Relaxed structures from a DFT study of Sn(NMe2)4 adsorbed on bare Si0.5Ge0.5(100), with buckled dimers (p(2×2))

They can include metastable forms and reference structures, such as a clean host or a free molecule. Learned potentials proposed many of the starting structures, and made any amorphous part.

A slab (C8Ge28H40N4Si28Sn), relaxed in r2SCAN+rVV10 with the first 32 atoms held:
109
Lattice="11.0667 0 0 0 11.0667 0 0 0 34" pbc="T T F"
H 3.598 0.842 5.015
H 9.121 0.841 5.006
H 4.704 1.916 5.021
H 10.257 1.954 5.036
H 0.807 3.582 5.037
H 6.372 3.599 5.017
H 1.93 4.685 5.029
H 7.483 4.721 5.046
H 9.133 6.326 5.044
H 3.584 6.371 5
H 4.724 7.489 5.036
H 10.237 7.505 5.044
H 0.831 9.102 5.049
H 6.342 9.119 5.042
H 1.928 10.234 5.017
H 7.467 10.225 5.018
Ge 2.767 0 5.959
Ge 8.3 0 5.959
Si 0 2.767 5.959
Ge 5.533 2.767 5.959
Ge 2.767 5.533 5.959
Si 8.3 5.533 5.959
Si 0 8.3 5.959
Si 5.533 8.3 5.959
Si 1.383 1.383 7.343
Ge 6.917 1.383 7.343
Si 4.15 4.15 7.343
Ge 9.683 4.15 7.343
Si 1.383 6.917 7.343
Si 6.917 6.917 7.343
Ge 4.15 9.683 7.343
Ge 9.683 9.683 7.343
Si 5.534 0.002 8.727
Si 2.711 2.821 8.681
Si 0.05 5.507 8.7
Ge 5.535 5.527 8.716
Ge 2.76 8.27 8.737
Si 8.253 8.312 8.687
Ge 0.006 0.037 8.76
Ge 8.351 2.722 8.784
Ge 4.085 1.401 10.014
Si 6.955 4.158 10.039
Ge 9.678 6.915 9.969
Si 1.418 9.702 10.052
Si 9.736 1.387 10.236
Si 1.344 4.121 10.153
Ge 4.159 6.901 10.214
Ge 6.899 9.681 10.165
Si 8.319 5.52 11.326
Ge 5.561 2.792 11.397
Ge 0.034 8.299 11.352
Si 2.745 11.065 11.405
Si 0.041 2.729 11.62
Ge 2.696 5.512 11.615
Si 5.506 8.33 11.609
Ge 8.343 11.06 11.638
Si 6.944 6.833 12.769
Si 1.474 1.279 12.917
Ge 9.571 4.164 12.859
Si 9.827 9.613 12.874
Si 4.008 9.684 12.884
Ge 6.936 1.497 13.021
Ge 4.056 4.015 13.011
Ge 1.367 7.065 12.978
Si 4.807 0.659 13.633
Si 6.173 4.805 13.641
Si 10.587 5.973 14.044
Ge 8.856 7.703 13.967
Si 0.61 10.454 14.09
Ge 3.149 2.224 14.479
Ge 7.867 3.294 14.522
Ge 2.406 8.748 14.521
H 9.199 0.571 15.037
H 7.623 10.15 15.177
H 10.438 1.798 15.32
H 6.389 8.88 15.254
H 10.802 5.594 15.471
C 10.008 0.864 15.707
C 7.292 9.276 15.74
N 8.352 8.257 15.782
N 11.033 10.877 15.768
H 6.961 6.694 16.155
H 1.435 1.191 16.458
H 8.643 6.322 16.587
C 7.885 7.109 16.578
C 1.004 0.224 16.738
H 9.599 1.063 16.698
H 1.849 6.381 16.743
Sn 10.51 8.686 16.729
H 7.024 9.578 16.754
H 1.809 10.553 16.763
H 1.865 4.611 16.983
C 1.747 5.581 17.484
H 10.945 3.83 17.578
H 7.694 7.428 17.607
H 0.557 0.302 17.734
H 8.339 10.843 17.841
C 10.731 4.767 18.111
N 0.479 5.731 18.164
H 2.553 5.718 18.208
N 9.746 9.423 18.494
H 9.766 4.855 18.609
C 8.829 10.504 18.754
H 9.331 0.312 19.204
H 11.065 8.125 19.493
H 8.041 10.199 19.46
C 10.396 8.963 19.705
H 10.982 9.76 20.191
H 9.656 8.614 20.442

A slab (C8Ge28H40N4Si28Sn), relaxed in r2SCAN+rVV10 with the first 32 atoms held:
109
Lattice="11.0667 0 0 0 11.0667 0 0 0 34" pbc="T T F"
H 3.598 0.842 5.015
H 9.121 0.841 5.006
H 4.704 1.916 5.021
H 10.257 1.954 5.036
H 0.807 3.582 5.037
H 6.372 3.599 5.017
H 1.93 4.685 5.029
H 7.483 4.721 5.046
H 9.133 6.326 5.044
H 3.584 6.371 5
H 4.724 7.489 5.036
H 10.237 7.505 5.044
H 0.831 9.102 5.049
H 6.342 9.119 5.042
H 1.928 10.234 5.017
H 7.467 10.225 5.018
Ge 2.767 0 5.959
Ge 8.3 0 5.959
Si 0 2.767 5.959
Ge 5.533 2.767 5.959
Ge 2.767 5.533 5.959
Si 8.3 5.533 5.959
Si 0 8.3 5.959
Si 5.533 8.3 5.959
Si 1.383 1.383 7.343
Ge 6.917 1.383 7.343
Si 4.15 4.15 7.343
Ge 9.683 4.15 7.343
Si 1.383 6.917 7.343
Si 6.917 6.917 7.343
Ge 4.15 9.683 7.343
Ge 9.683 9.683 7.343
Si 2.719 2.806 8.664
Si 0.04 5.533 8.704
Ge 5.545 5.523 8.718
Ge 2.764 8.255 8.742
Si 8.244 8.322 8.688
Si 5.558 11.054 8.719
Ge 0.005 0.039 8.76
Ge 8.331 2.727 8.798
Ge 4.126 1.406 9.975
Ge 9.657 6.94 9.989
Si 1.418 9.692 10.044
Si 1.353 4.125 10.107
Si 6.934 4.16 10.077
Si 9.71 1.369 10.235
Ge 4.189 6.901 10.226
Ge 6.916 9.687 10.194
Si 2.818 11.027 11.324
Ge 5.525 2.783 11.415
Si 8.283 5.564 11.361
Ge 11.004 8.411 11.387
Si 0.031 2.763 11.54
Ge 2.722 5.468 11.586
Si 5.559 8.289 11.647
Ge 8.347 0 11.705
Si 1.469 1.263 12.705
Ge 9.566 4.143 12.861
Si 7.065 6.919 12.889
Ge 1.313 6.993 12.868
Si 4.132 9.765 12.852
Ge 6.858 1.493 12.981
Ge 4.11 4.067 13.074
Si 9.714 9.575 13.054
Si 6.259 4.865 13.667
Si 10.315 6.238 13.652
Si 5.02 0.462 14.127
Ge 2.228 8.939 14.071
Si 0.511 10.694 14.107
Ge 3.183 2.05 14.203
Ge 7.859 3.243 14.476
Ge 8.707 7.841 14.509
H 10.69 2.931 15.091
H 4.445 7.55 15.308
H 6.001 9.171 15.31
H 0.964 4.071 15.363
H 3.186 6.313 15.512
N 5.354 0.047 15.786
N 2.559 8.334 15.811
C 0.132 3.524 15.855
C 3.559 7.284 15.889
C 6.206 9.963 16.034
H 7.276 10.212 15.96
H 0.859 7.062 16.073
Sn 1.587 1.027 16.226
H 10.478 4.275 16.21
H 4.994 1.985 16.532
C 1.354 7.949 16.518
H 0.629 8.768 16.526
C 5.642 1.126 16.724
H 6.685 1.466 16.657
N 0.571 2.678 16.938
H 3.864 7.138 16.933
H 6.025 9.561 17.038
H 3.807 10.292 17.413
H 2.149 4.018 17.476
H 1.597 7.694 17.555
H 5.459 0.786 17.748
C 1.3 3.464 17.92
N 2.102 0.265 18.046
C 3.146 10.36 18.275
H 0.627 4.209 18.365
H 2.742 9.355 18.467
H 1.69 2.832 18.718
H 0.274 0.931 18.85
C 1.069 0.215 19.064
H 0.619 10.28 19.149
H 3.735 10.645 19.16
H 1.495 0.464 20.047

A slab (C8Ge28H40N4Si28Sn), relaxed in r2SCAN+rVV10 with the first 32 atoms held:
109
Lattice="11.0667 0 0 0 11.0667 0 0 0 34" pbc="T T F"
H 3.598 0.842 5.015
H 9.121 0.841 5.006
H 4.704 1.916 5.021
H 10.257 1.954 5.036
H 0.807 3.582 5.037
H 6.372 3.599 5.017
H 1.93 4.685 5.029
H 7.483 4.721 5.046
H 9.133 6.326 5.044
H 3.584 6.371 5
H 4.724 7.489 5.036
H 10.237 7.505 5.044
H 0.831 9.102 5.049
H 6.342 9.119 5.042
H 1.928 10.234 5.017
H 7.467 10.225 5.018
Ge 2.767 0 5.959
Ge 8.3 0 5.959
Si 0 2.767 5.959
Ge 5.533 2.767 5.959
Ge 2.767 5.533 5.959
Si 8.3 5.533 5.959
Si 0 8.3 5.959
Si 5.533 8.3 5.959
Si 1.383 1.383 7.343
Ge 6.917 1.383 7.343
Si 4.15 4.15 7.343
Ge 9.683 4.15 7.343
Si 1.383 6.917 7.343
Si 6.917 6.917 7.343
Ge 4.15 9.683 7.343
Ge 9.683 9.683 7.343
Si 2.716 2.815 8.668
Si 0.047 5.518 8.698
Ge 5.534 5.542 8.716
Ge 2.77 8.263 8.75
Si 8.24 8.319 8.687
Si 5.541 11.053 8.714
Ge 0.017 0.019 8.774
Ge 8.341 2.73 8.787
Ge 4.086 1.376 9.973
Si 6.922 4.15 10.038
Ge 9.645 6.905 9.969
Si 1.37 4.149 10.129
Si 1.434 9.684 10.087
Si 9.727 1.379 10.225
Ge 4.195 6.931 10.245
Ge 6.883 9.671 10.179
Ge 5.487 2.795 11.33
Si 8.237 5.567 11.33
Ge 11.036 8.307 11.396
Si 2.801 11.038 11.412
Si 0.076 2.729 11.548
Ge 2.766 5.479 11.612
Ge 8.341 11.052 11.633
Si 5.526 8.349 11.7
Ge 9.68 4.236 12.776
Si 1.551 1.381 12.869
Ge 6.749 1.404 12.86
Si 7.04 6.904 12.861
Ge 4.148 3.985 12.976
Ge 1.488 7.066 13.003
Si 9.695 9.562 12.981
Si 4.084 9.813 12.958
Si 10.429 6.327 13.619
Si 0.705 10.411 13.622
Ge 7.7 3.368 13.961
Si 5.993 5.134 14.019
Si 4.911 0.623 14.2
Ge 8.719 7.826 14.426
Ge 3.108 2.328 14.538
Ge 2.387 8.863 14.485
H 7.443 10.654 15.063
H 10.934 1.96 15.539
H 5.768 5.463 15.466
H 6.398 9.377 15.703
N 5.594 0.286 15.787
H 10.56 0.252 15.841
C 6.709 10.425 15.843
H 0.26 4.392 15.928
C 10.761 1.226 16.331
Sn 8.255 2.873 16.464
H 7.21 10.494 16.815
C 4.713 0.112 16.934
H 3.87 0.802 16.871
H 0.637 1.118 16.883
H 5.257 3.026 16.855
N 9.508 4.74 16.895
C 10.959 4.656 16.926
H 7.841 5.915 17.032
H 4.315 10.155 17
C 8.926 5.862 17.073
N 9.684 1.632 17.206
H 0.34 5.603 17.231
H 9.484 6.77 17.295
H 0.188 3.853 17.602
C 5.603 3.385 17.827
H 9.284 10.705 17.809
H 5.268 0.324 17.856
H 5.42 4.47 17.874
N 6.995 3.037 18.039
C 9.398 0.649 18.23
H 4.975 2.911 18.593
H 8.477 0.899 18.76
H 10.217 0.607 18.961
C 7.509 3.506 19.307
H 8.563 3.242 19.422
H 7.42 4.599 19.428
H 6.957 3.045 20.137

A slab (C8Ge28H40N4Si28Sn), relaxed in r2SCAN+rVV10 with the first 32 atoms held:
109
Lattice="11.0667 0 0 0 11.0667 0 0 0 34" pbc="T T F"
H 3.598 0.842 5.015
H 9.121 0.841 5.006
H 4.704 1.916 5.021
H 10.257 1.954 5.036
H 0.807 3.582 5.037
H 6.372 3.599 5.017
H 1.93 4.685 5.029
H 7.483 4.721 5.046
H 9.133 6.326 5.044
H 3.584 6.371 5
H 4.724 7.489 5.036
H 10.237 7.505 5.044
H 0.831 9.102 5.049
H 6.342 9.119 5.042
H 1.928 10.234 5.017
H 7.467 10.225 5.018
Ge 2.767 0 5.959
Ge 8.3 0 5.959
Si 0 2.767 5.959
Ge 5.533 2.767 5.959
Ge 2.767 5.533 5.959
Si 8.3 5.533 5.959
Si 0 8.3 5.959
Si 5.533 8.3 5.959
Si 1.383 1.383 7.343
Ge 6.917 1.383 7.343
Si 4.15 4.15 7.343
Ge 9.683 4.15 7.343
Si 1.383 6.917 7.343
Si 6.917 6.917 7.343
Ge 4.15 9.683 7.343
Ge 9.683 9.683 7.343
Si 2.713 2.805 8.679
Si 0.04 5.516 8.699
Ge 5.561 5.511 8.729
Ge 2.767 8.269 8.741
Si 8.235 8.316 8.68
Si 5.538 11.053 8.715
Ge 0 0.061 8.756
Ge 8.355 2.725 8.795
Ge 4.093 1.368 10.001
Ge 9.622 6.892 9.958
Si 1.398 9.705 10.027
Si 1.344 4.12 10.132
Si 6.976 4.146 10.085
Ge 4.195 6.909 10.212
Ge 6.897 9.693 10.172
Si 9.743 1.406 10.261
Ge 10.975 8.381 11.274
Ge 5.537 2.757 11.382
Si 8.312 5.529 11.414
Si 2.728 11.048 11.395
Si 0.049 2.784 11.642
Ge 2.744 5.478 11.564
Si 5.579 8.277 11.643
Ge 8.358 11.052 11.642
Ge 1.235 7.002 12.732
Si 1.503 1.329 12.897
Si 7.1 6.937 12.905
Si 9.7 9.527 12.924
Si 4.124 9.732 12.857
Ge 6.989 1.518 13.012
Ge 4.141 4.026 12.982
Ge 9.63 4.246 12.969
Si 4.876 0.722 13.666
Si 6.236 4.909 13.657
Ge 2.142 8.9 13.983
Si 0.398 10.619 14.043
Si 10.487 6.24 14.074
Ge 3.196 2.247 14.479
Ge 7.866 3.31 14.535
Ge 8.703 7.931 14.502
H 1.947 4.934 14.824
H 0.602 3.843 15.208
H 4.601 7.421 15.368
H 8.997 10.97 15.411
C 1.168 4.715 15.555
H 4.894 5.705 15.715
N 0.262 5.878 15.707
N 0.008 10.854 15.73
H 9.722 1.414 15.998
C 9.762 0.316 16.071
C 4.653 6.686 16.177
Sn 1.767 7.632 16.297
H 2.013 10.955 16.366
H 1.641 4.47 16.506
C 1.029 0.28 16.639
H 1.102 1.377 16.631
H 9.881 4.598 16.568
C 10.358 5.561 16.782
H 9.586 6.326 16.827
H 5.505 6.953 16.817
N 3.423 6.639 16.923
H 9.502 0.039 17.099
H 10.069 8.421 17.265
H 3.645 4.655 17.622
H 10.872 5.51 17.745
H 0.805 11.032 17.665
C 3.443 5.671 17.995
N 0.89 7.964 18.102
C 10.609 8.482 18.213
H 2.488 5.659 18.524
H 10.602 9.538 18.52
H 4.229 5.909 18.727
H 10.039 7.922 18.968
H 2.752 8.032 19.078
C 1.718 8.342 19.23
H 1.71 9.429 19.407
H 1.352 7.86 20.148

A slab (C8Ge28H40N4Si28Sn), relaxed in r2SCAN+rVV10 with the first 32 atoms held:
109
Lattice="11.0667 0 0 0 11.0667 0 0 0 34" pbc="T T F"
H 3.598 0.842 5.015
H 9.121 0.841 5.006
H 4.704 1.916 5.021
H 10.257 1.954 5.036
H 0.807 3.582 5.037
H 6.372 3.599 5.017
H 1.93 4.685 5.029
H 7.483 4.721 5.046
H 9.133 6.326 5.044
H 3.584 6.371 5
H 4.724 7.489 5.036
H 10.237 7.505 5.044
H 0.831 9.102 5.049
H 6.342 9.119 5.042
H 1.928 10.234 5.017
H 7.467 10.225 5.018
Ge 2.767 0 5.959
Ge 8.3 0 5.959
Si 0 2.767 5.959
Ge 5.533 2.767 5.959
Ge 2.767 5.533 5.959
Si 8.3 5.533 5.959
Si 0 8.3 5.959
Si 5.533 8.3 5.959
Si 1.383 1.383 7.343
Ge 6.917 1.383 7.343
Si 4.15 4.15 7.343
Ge 9.683 4.15 7.343
Si 1.383 6.917 7.343
Si 6.917 6.917 7.343
Ge 4.15 9.683 7.343
Ge 9.683 9.683 7.343
Si 5.53 0.002 8.722
Si 2.719 2.814 8.676
Si 0.054 5.509 8.677
Ge 5.543 5.521 8.732
Ge 2.769 8.262 8.741
Si 8.227 8.335 8.681
Ge 0.013 0.032 8.779
Ge 8.347 2.721 8.786
Ge 9.653 6.904 9.905
Ge 4.101 1.408 10.015
Si 1.352 4.133 10.123
Si 6.946 4.131 10.063
Si 1.452 9.701 10.072
Si 9.719 1.382 10.246
Ge 4.175 6.913 10.235
Ge 6.87 9.696 10.185
Si 8.302 5.561 11.298
Ge 11.038 8.3 11.304
Ge 5.569 2.755 11.437
Si 2.806 11.048 11.432
Si 0.045 2.764 11.573
Ge 2.728 5.469 11.604
Ge 8.306 0.013 11.664
Si 5.508 8.333 11.666
Ge 9.584 4.187 12.844
Si 7.038 6.892 12.772
Si 1.497 1.363 12.871
Ge 1.372 7.033 12.938
Si 9.662 9.504 12.865
Ge 4.068 3.979 13.032
Si 4.055 9.748 12.969
Ge 6.877 1.485 13.072
Si 0.648 10.376 13.534
Si 6.188 4.852 13.568
Si 10.344 6.266 13.679
Si 4.973 0.491 14.205
Ge 8.632 7.876 14.387
Ge 2.266 8.812 14.408
Ge 3.111 2.228 14.533
Ge 7.87 3.349 14.476
H 4.895 8.006 15.191
H 8.496 0.589 15.252
H 5.997 6.628 15.341
H 9.885 10.568 15.387
C 9.242 0.199 15.947
C 5.279 7.261 15.89
N 5.366 0.091 16.067
H 4.439 6.62 16.19
H 9.867 1.042 16.27
H 6.762 1.695 16.303
H 3.764 9.776 16.377
H 3.317 0.422 16.538
H 5.055 2.148 16.516
C 5.803 1.373 16.708
C 4.094 10.747 16.743
Sn 6.824 9.683 17.008
N 5.87 7.862 17.058
N 8.637 10.643 17.099
H 7.423 6.402 17.229
H 10.103 9.091 17.251
H 5.892 1.226 17.785
C 6.619 6.87 17.818
C 9.629 9.884 17.85
H 4.26 10.697 17.82
H 5.931 6.073 18.128
H 10.421 10.57 18.175
H 7.048 7.315 18.718
H 9.181 9.439 18.741
N 6.438 10.034 18.976
H 4.884 8.631 19.116
H 7.843 0.512 19.174
C 5.403 9.364 19.733
C 7.094 11.054 19.765
H 6.372 0.727 20.146
H 4.66 10.081 20.119
H 5.822 8.843 20.607
H 7.592 10.619 20.644

A slab (C8Ge28H40N4Si28Sn), relaxed in r2SCAN+rVV10 with the first 32 atoms held:
109
Lattice="11.0667 0 0 0 11.0667 0 0 0 34" pbc="T T F"
H 3.598 0.842 5.015
H 9.121 0.841 5.006
H 4.704 1.916 5.021
H 10.257 1.954 5.036
H 0.807 3.582 5.037
H 6.372 3.599 5.017
H 1.93 4.685 5.029
H 7.483 4.721 5.046
H 9.133 6.326 5.044
H 3.584 6.371 5
H 4.724 7.489 5.036
H 10.237 7.505 5.044
H 0.831 9.102 5.049
H 6.342 9.119 5.042
H 1.928 10.234 5.017
H 7.467 10.225 5.018
Ge 2.767 0 5.959
Ge 8.3 0 5.959
Si 0 2.767 5.959
Ge 5.533 2.767 5.959
Ge 2.767 5.533 5.959
Si 8.3 5.533 5.959
Si 0 8.3 5.959
Si 5.533 8.3 5.959
Si 1.383 1.383 7.343
Ge 6.917 1.383 7.343
Si 4.15 4.15 7.343
Ge 9.683 4.15 7.343
Si 1.383 6.917 7.343
Si 6.917 6.917 7.343
Ge 4.15 9.683 7.343
Ge 9.683 9.683 7.343
Ge 11.061 0.048 8.739
Si 2.713 2.823 8.67
Si 0.038 5.524 8.717
Ge 5.555 5.511 8.727
Ge 2.788 8.243 8.737
Si 8.242 8.318 8.686
Si 5.541 11.056 8.725
Ge 8.341 2.731 8.793
Ge 4.11 1.417 9.986
Ge 9.607 6.894 9.995
Si 1.411 9.695 9.981
Si 1.367 4.14 10.144
Si 6.95 4.141 10.09
Si 9.731 1.387 10.226
Ge 4.203 6.888 10.239
Ge 6.895 9.67 10.182
Ge 11.063 8.347 11.302
Si 2.749 11.042 11.304
Ge 5.508 2.796 11.432
Si 8.243 5.551 11.432
Ge 8.344 0 11.633
Si 0.041 2.761 11.572
Ge 2.767 5.462 11.636
Si 5.567 8.28 11.67
Si 1.514 1.336 12.816
Si 4.029 9.718 12.775
Ge 9.598 4.152 12.902
Ge 1.413 7.083 12.877
Si 9.708 9.547 12.921
Ge 6.969 1.519 13.012
Si 7.021 6.87 12.977
Ge 4.173 4.023 13.081
Si 4.846 0.68 13.577
Si 10.383 6.269 13.592
Si 0.692 10.378 13.615
Si 6.084 5.038 14.197
Ge 8.784 7.87 14.416
Ge 2.414 8.803 14.403
Ge 3.143 2.163 14.47
Ge 7.912 3.252 14.54
H 6.109 8.623 15.172
H 2.558 4.977 15.304
H 4.998 9.983 15.407
H 1.198 6.096 15.473
C 5.754 9.351 15.903
C 1.834 5.38 16.015
N 5.721 5.42 16.073
H 6.602 9.996 16.171
H 4.31 3.829 16.303
H 1.197 4.549 16.346
H 7.338 6.786 16.369
H 6.012 3.353 16.494
H 7.779 5.067 16.492
C 5.276 4.135 16.703
C 7.011 5.81 16.727
Sn 4.308 6.89 17.063
N 5.235 8.72 17.09
N 2.474 5.98 17.162
H 1.04 7.556 17.36
H 3.693 10.174 17.382
H 5.202 4.268 17.784
H 6.871 5.841 17.809
C 1.514 6.751 17.941
C 4.527 9.691 17.916
H 5.231 10.479 18.21
H 0.72 6.076 18.283
H 1.991 7.183 18.824
H 4.145 9.223 18.825
N 4.729 6.522 19.017
H 6.304 7.903 19.126
H 3.3 5.002 19.232
C 4.074 5.505 19.81
C 5.793 7.171 19.75
H 6.538 6.442 20.109
H 4.791 4.747 20.164
H 5.405 7.69 20.64
H 3.607 5.939 20.707

A slab (C8Ge28H40N4Si28Sn), relaxed in r2SCAN+rVV10 with the first 32 atoms held:
109
Lattice="11.0667 0 0 0 11.0667 0 0 0 34" pbc="T T F"
H 3.598 0.842 5.015
H 9.121 0.841 5.006
H 4.704 1.916 5.021
H 10.257 1.954 5.036
H 0.807 3.582 5.037
H 6.372 3.599 5.017
H 1.93 4.685 5.029
H 7.483 4.721 5.046
H 9.133 6.326 5.044
H 3.584 6.371 5
H 4.724 7.489 5.036
H 10.237 7.505 5.044
H 0.831 9.102 5.049
H 6.342 9.119 5.042
H 1.928 10.234 5.017
H 7.467 10.225 5.018
Ge 2.767 0 5.959
Ge 8.3 0 5.959
Si 0 2.767 5.959
Ge 5.533 2.767 5.959
Ge 2.767 5.533 5.959
Si 8.3 5.533 5.959
Si 0 8.3 5.959
Si 5.533 8.3 5.959
Si 1.383 1.383 7.343
Ge 6.917 1.383 7.343
Si 4.15 4.15 7.343
Ge 9.683 4.15 7.343
Si 1.383 6.917 7.343
Si 6.917 6.917 7.343
Ge 4.15 9.683 7.343
Ge 9.683 9.683 7.343
Si 2.695 2.837 8.667
Si 0.032 5.532 8.706
Ge 5.548 5.52 8.737
Ge 2.768 8.26 8.739
Si 8.249 8.313 8.69
Si 5.549 11.047 8.694
Ge 0.006 0.035 8.772
Ge 8.35 2.723 8.785
Ge 4.1 1.391 9.917
Ge 9.647 6.919 10.006
Si 1.333 4.156 10.147
Si 6.987 4.159 10.072
Si 1.408 9.67 10.056
Si 9.728 1.393 10.245
Ge 4.166 6.904 10.235
Ge 6.889 9.676 10.16
Si 2.783 0.003 11.31
Ge 5.528 2.75 11.314
Si 8.313 5.535 11.423
Ge 0.016 8.301 11.422
Si 0.015 2.791 11.604
Ge 2.688 5.519 11.637
Si 5.541 8.308 11.634
Ge 8.345 11.035 11.629
Si 1.512 1.35 12.775
Si 4.029 9.725 12.825
Ge 4.101 3.979 12.907
Si 7.034 6.921 12.883
Ge 6.914 1.481 12.952
Ge 9.604 4.213 12.978
Si 9.653 9.519 12.976
Ge 1.338 7.043 13.06
Si 4.813 0.675 13.649
Si 6.198 4.862 13.572
Si 0.653 10.384 13.552
Si 10.483 6.114 14.208
Ge 3.109 2.257 14.44
Ge 2.367 8.905 14.433
Ge 7.775 3.255 14.454
Ge 8.652 7.874 14.479
H 10.478 2.513 15.188
H 2.922 6.108 15.276
H 0.558 1.185 15.44
H 4.276 4.989 15.488
C 10.845 1.795 15.924
C 3.646 5.729 16
N 10.827 5.746 16.09
H 10.012 1.129 16.185
H 4.287 6.57 16.298
H 1.169 7.338 16.33
H 9.211 4.377 16.377
H 8.765 6.096 16.489
H 10.529 7.817 16.481
C 9.532 5.356 16.734
C 0.194 7.038 16.714
N 0.263 2.445 17.119
Sn 1.162 4.287 17.097
N 3.002 5.178 17.17
H 1.831 1.024 17.435
H 4.429 3.603 17.427
H 9.663 5.328 17.817
H 0.246 6.918 17.798
C 0.983 1.493 17.957
C 3.957 4.43 17.979
H 0.292 0.693 18.248
H 4.754 5.113 18.298
H 1.346 1.974 18.867
H 3.476 4.032 18.875
N 0.745 4.673 19.046
H 10.252 3.275 19.172
H 2.164 6.205 19.233
C 10.753 4.024 19.787
C 1.394 5.706 19.821
H 9.998 4.749 20.131
H 0.673 6.466 20.164
H 0.078 3.525 20.686
H 1.867 5.289 20.723

A slab (C8Ge28H40N4Si28Sn), relaxed in r2SCAN+rVV10 with the first 32 atoms held:
109
Lattice="11.0667 0 0 0 11.0667 0 0 0 34" pbc="T T F"
H 3.598 0.842 5.015
H 9.121 0.841 5.006
H 4.704 1.916 5.021
H 10.257 1.954 5.036
H 0.807 3.582 5.037
H 6.372 3.599 5.017
H 1.93 4.685 5.029
H 7.483 4.721 5.046
H 9.133 6.326 5.044
H 3.584 6.371 5
H 4.724 7.489 5.036
H 10.237 7.505 5.044
H 0.831 9.102 5.049
H 6.342 9.119 5.042
H 1.928 10.234 5.017
H 7.467 10.225 5.018
Ge 2.767 0 5.959
Ge 8.3 0 5.959
Si 0 2.767 5.959
Ge 5.533 2.767 5.959
Ge 2.767 5.533 5.959
Si 8.3 5.533 5.959
Si 0 8.3 5.959
Si 5.533 8.3 5.959
Si 1.383 1.383 7.343
Ge 6.917 1.383 7.343
Si 4.15 4.15 7.343
Ge 9.683 4.15 7.343
Si 1.383 6.917 7.343
Si 6.917 6.917 7.343
Ge 4.15 9.683 7.343
Ge 9.683 9.683 7.343
Si 2.696 2.84 8.666
Si 0.032 5.535 8.706
Ge 5.55 5.517 8.738
Ge 2.768 8.256 8.738
Si 8.25 8.313 8.691
Si 5.548 11.051 8.697
Ge 0.005 0.035 8.771
Ge 8.346 2.722 8.786
Ge 4.106 1.404 9.922
Ge 9.652 6.925 10.009
Si 1.333 4.158 10.144
Si 6.991 4.162 10.077
Si 1.409 9.669 10.052
Si 9.72 1.388 10.244
Ge 4.168 6.9 10.235
Ge 6.885 9.673 10.161
Si 2.786 0.004 11.296
Ge 5.533 2.76 11.334
Si 8.321 5.539 11.422
Ge 0.023 8.303 11.43
Si 0.005 2.795 11.59
Ge 2.692 5.516 11.64
Si 5.542 8.3 11.637
Ge 8.339 11.026 11.634
Si 1.484 1.334 12.741
Si 4.033 9.732 12.812
Ge 4.082 3.975 12.938
Si 7.025 6.896 12.884
Ge 6.922 1.481 12.967
Ge 9.611 4.215 12.978
Si 9.625 9.493 12.987
Ge 1.351 7.043 13.064
Si 0.621 10.377 13.527
Si 4.814 0.678 13.646
Si 6.186 4.839 13.594
Si 10.507 6.107 14.21
Ge 3.065 2.224 14.414
Ge 2.352 8.935 14.407
Ge 7.793 3.251 14.468
Ge 8.644 7.838 14.497
H 3.842 5.782 15.068
H 10.547 2.549 15.21
H 0.566 1.17 15.45
C 10.905 1.83 15.95
N 10.897 5.73 16.072
C 3.715 6.086 16.117
H 3.026 6.931 16.14
H 1.053 7.475 16.243
H 10.051 1.211 16.257
H 4.628 3.51 16.294
H 9.384 4.251 16.381
H 8.826 5.935 16.502
H 4.69 6.454 16.465
H 10.404 7.724 16.613
C 9.645 5.247 16.733
C 0.179 7.033 16.72
Sn 1.362 4.292 16.996
N 3.281 5.03 17.005
N 0.401 2.481 17.11
C 4.306 4.023 17.213
H 1.918 1.002 17.403
H 5.187 4.515 17.644
H 9.792 5.228 17.814
H 0.371 6.871 17.782
C 1.105 1.514 17.942
H 3.964 3.262 17.92
H 0.392 0.746 18.267
H 1.514 1.994 18.833
N 1.052 4.697 18.964
H 2.615 6.085 19.098
H 10.48 3.404 19.175
C 11.033 4.15 19.746
C 1.792 5.7 19.699
H 1.15 6.543 20.003
H 10.327 4.931 20.074
H 2.212 5.274 20.621
H 0.348 3.668 20.658
